Relaxed structures: PbHf0.5Sn0.5O3/Ba0.5Pb0.5SnO3 on NdScO3(001)

Each layer is strained to the substrate's lattice, and an alloy is one ordered cell. In a superlattice, the layers' middles were held while the interfaces relaxed.

Bulk PbHf0.5Sn0.5O3, strained in its (001) plane, started from a⁻a⁻c⁺ tilts (PbHf0.5Sn0.5O3), relaxed in r2SCAN:
{"group": "P2_1/c", "cell": {"a": 5.683, "b": 5.683, "c": 10.076, "beta": 124.33}, "sites": [["Hf", "2a", 0, 0, 0], ["O", "4e", 0.1857, 0.7079, 0.9754], ["O", "4e", 0.2696, 0.2099, 0.9765], ["O", "4e", 0.3027, 0.5066, 0.7504], ["Pb", "4e", 0.2532, 0.5155, 0.2504], ["Sn", "2d", 0.5, 0, 0.5]]}

Bulk PbHf0.5Sn0.5O3, strained in its (001) plane, started from a⁻a⁻c⁻ tilts (PbHf0.5Sn0.5O3), relaxed in r2SCAN:
{"group": "P-1", "cell": {"a": 5.683, "b": 5.683, "c": 5.773, "alpha": 119.28, "beta": 119.29, "gamma": 90.0}, "sites": [["Hf", "1a", 0, 0, 0], ["O", "2i", 0.2045, 0.2986, 0.0003], ["O", "2i", 0.2193, 0.2818, 0.501], ["O", "2i", 0.3173, 0.815, 0.0443], ["Pb", "2i", 0.2377, 0.7372, 0.4931], ["Sn", "1e", 0.5, 0.5, 0]]}

Bulk Ba0.5Pb0.5SnO3, strained in its (001) plane, started from a⁻a⁻c⁺ tilts (Ba0.5Pb0.5SnO3), relaxed in r2SCAN:
{"group": "P2_1/m", "cell": {"a": 5.683, "b": 8.396, "c": 5.683, "beta": 90.0}, "sites": [["Ba", "2e", 0.4921, 0.25, 0.008], ["O", "2e", 0.0156, 0.75, 0.0344], ["O", "2e", 0.4647, 0.75, 0.4851], ["O", "4f", 0.2182, 0.0167, 0.2818], ["O", "4f", 0.2806, 0.0004, 0.7806], ["Pb", "2e", 0.022, 0.75, 0.4779], ["Sn", "2a", 0, 0, 0], ["Sn", "2d", 0.5, 0, 0.5]]}

A superlattice of the two layers (5 Ba, 6 Hf, 72 O, 19 Pb and 18 Sn atoms), relaxed in r2SCAN:
120
Lattice="5.683 0 0 0 5.683 0 0.12 -0.192 50.1696" pbc="T T T"
O 4.503 4.011 0.176
O 0.055 0.157 2.086
Pb 0.09 2.737 2.109
O 2.663 2.781 2.086
Ba 2.851 5.66 2.088
O 4.07 4.438 4.128
Sn 5.681 -0.009 4.191
O 4.461 1.611 4.179
Sn 2.837 2.827 4.191
O 1.219 4.051 4.207
O 1.613 1.213 4.257
Ba 2.829 -0.007 6.288
O 3.008 2.856 6.291
Pb 5.578 2.93 6.294
O 5.621 5.525 6.291
O 1.205 1.61 8.34
Sn 5.683 -0.028 8.39
O 4.06 1.192 8.426
Sn 2.841 2.814 8.39
O 4.478 4.017 8.439
O 1.623 4.435 8.354
O 0.06 -0.035 10.487
Ba 2.856 -0.035 10.487
Pb 0.107 2.807 10.487
O 2.67 2.807 10.487
O 4.478 1.597 12.535
O 4.06 4.421 12.549
Sn 5.683 -0.042 12.585
O 1.623 1.178 12.621
Sn 2.841 2.8 12.585
O 1.205 4.003 12.634
Ba 2.827 -0.049 14.682
O 5.623 -0.049 14.682
O 3.013 2.793 14.682
Pb 5.576 2.793 14.682
O 1.198 1.588 16.693
Sn 5.682 -0.056 16.779
O 4.061 1.17 16.808
Sn 2.837 2.784 16.784
O 1.621 4.411 16.762
O 4.461 4.008 16.857
O 0.081 0.096 18.886
Pb 0.089 2.684 18.872
O 2.665 2.715 18.887
Ba 2.854 5.609 18.883
O 4.526 1.602 20.949
O 4.031 4.426 20.908
Sn 5.694 -0.077 20.986
Sn 2.85 2.764 20.987
O 1.175 3.931 20.967
O 1.672 1.104 21.134
Pb 5.624 2.812 23.019
O 3.039 2.924 23.06
Pb 2.905 5.531 23.082
O 5.562 5.463 23.054
O 1.186 1.597 24.99
Hf 5.705 -0.086 25.148
O 1.717 4.43 25.149
O 4.004 1.068 25.152
Sn 2.857 2.746 25.15
O 4.525 3.911 25.296
Pb 2.818 -0.047 27.209
O 0.189 0.067 27.238
O 2.7 2.575 27.231
Pb 0.079 2.694 27.254
O 4.045 4.419 29.146
Sn 5.715 -0.107 29.321
O 4.572 1.576 29.322
Hf 2.874 2.736 29.322
O 1.174 3.893 29.32
O 1.699 1.054 29.495
Pb 5.672 2.777 31.379
O 3.053 2.9 31.412
O 5.549 5.397 31.403
Pb 2.933 5.52 31.435
O 1.223 1.557 33.31
Hf 5.729 -0.121 33.494
O 4.033 1.041 33.493
Sn 2.888 2.721 33.494
O 1.742 4.401 33.495
O 4.553 3.884 33.679
Pb 2.844 -0.079 35.55
O 0.233 0.048 35.583
O 2.719 2.535 35.574
Pb 0.109 2.661 35.607
O 4.083 4.381 37.478
Sn 5.748 -0.139 37.663
O 4.602 1.541 37.664
Hf 2.906 2.703 37.663
O 1.21 3.864 37.662
O 1.73 1.025 37.848
Pb 5.704 2.745 39.719
O 5.579 5.358 39.743
O 3.093 2.871 39.752
Pb 2.969 5.485 39.776
O 1.257 1.523 41.653
Hf 5.765 -0.157 41.833
O 4.067 1.004 41.833
Sn 2.923 2.686 41.833
O 1.78 4.368 41.833
O 4.591 3.845 42.015
Pb 2.879 -0.115 43.89
O 0.262 0.003 43.921
O 2.758 2.507 43.914
Pb 0.137 2.628 43.951
O 4.12 4.34 45.832
Sn 5.782 -0.171 46
O 4.627 1.498 46.002
Hf 2.934 2.665 46.002
O 1.242 3.831 46.006
O 1.76 0.987 46.17
Pb 5.728 2.737 48.091
O 3.111 2.811 48.095
O 5.585 5.292 48.09
Pb 3.013 5.455 48.103
O 4.119 0.977 50.111
O 1.278 1.479 50.077
O 1.776 4.319 50.102
Sn 2.956 2.65 50.159
Sn 5.794 5.486 50.16
